Sc6SiGeC2 (Fm-3m)

This crystal was derived from Sc3SiC (Pm-3m; itself a constructed crystal) by replacing 50% of the Si by Ge in an ordered pattern.

Our DFT code relaxed the cell in r2SCAN, with our DFT code's soft PAW datasets, plane waves to 500 eV, Gaussian smearing of 0.1 eV. A copy was also relaxed with the hybrid HSE06 (our DFT code), PBEsol (our DFT code) and the machine-learned potential SevenNet-0.

Computing times, on virtual CPUs of a shared AMD EPYC server
Method | k-points | One run
r2SCAN (our DFT code) | 7×7×7 | 31 s on 1 CPU
r2SCAN (VASP) | 7×7×7 | not given
PBEsol (our DFT code) | 7×7×7 | 16 s on 1 CPU
mBEEF (VASP) | 7×7×7 | not given
TPSS (VASP) | 7×7×7 | not given
HSE06 (our DFT code) | 7×7×7 | 32 s on 8 CPUs
SevenNet-0 | n/a | under 1 s on 1 CPU
One run is the wall time to compute the 10-atom cell from scratch, at fixed geometry with those k-points, plus any analysis of its bands, orbitals and charges, which differs between methods.

The formation energy's elemental references include diamond-cubic C. HSE06 tends to make a metal's bands too wide and its moments too large, so a GGA is often nearer to measurement. The density of states is a broadened average over interpolated bands, and can be 20% or more from the value at the Fermi level itself. The k-mesh alone can make changes of about 3% in the density of states, so its trend here is hardly resolved.

Property | r2SCAN | HSE06 | PBEsol | SevenNet-0
Formation energy (eV/atom) | −0.862 | −0.838 | −0.785 | −0.796
Volume per atom (Å³) | 17.33 | 17.25 | 16.90 | 17.16
Bulk modulus (GPa) | n/a | 115 | 114 | 99
Density of states within 0.4 eV of E_F (states/eV per atom) | 0.43 | 0.37 | 0.43 | n/a
Shear modulus (GPa) | n/a | 96 | 92 | 35
Debye temperature from elasticity (K) | n/a | 639 | 622 | 394

It has no band gap in r2SCAN, and the states at the Fermi level are mainly Sc d. It has none in HSE06 either.

At 0 K, r2SCAN finds no imaginary vibration at the zone centre, though SevenNet-0 finds it unstable, with imaginary vibration at the zone centre (down to 95i cm⁻¹).

The crystal is cubic (Fm-3m). Its primitive cell in extended XYZ format, in Å:
10
Lattice="4.4255 0 4.4255 0 4.4255 4.4255 -4.4255 0 4.4255" pbc="T T T"
C -2.213 2.213 6.638
C 2.213 2.213 6.638
Ge 0 0 0
Si 0 0 4.426
Sc 0 2.213 2.213
Sc 0 2.213 6.638
Sc 2.213 0 2.213
Sc -2.213 0 2.213
Sc -2.213 2.213 4.426
Sc 2.213 2.213 4.426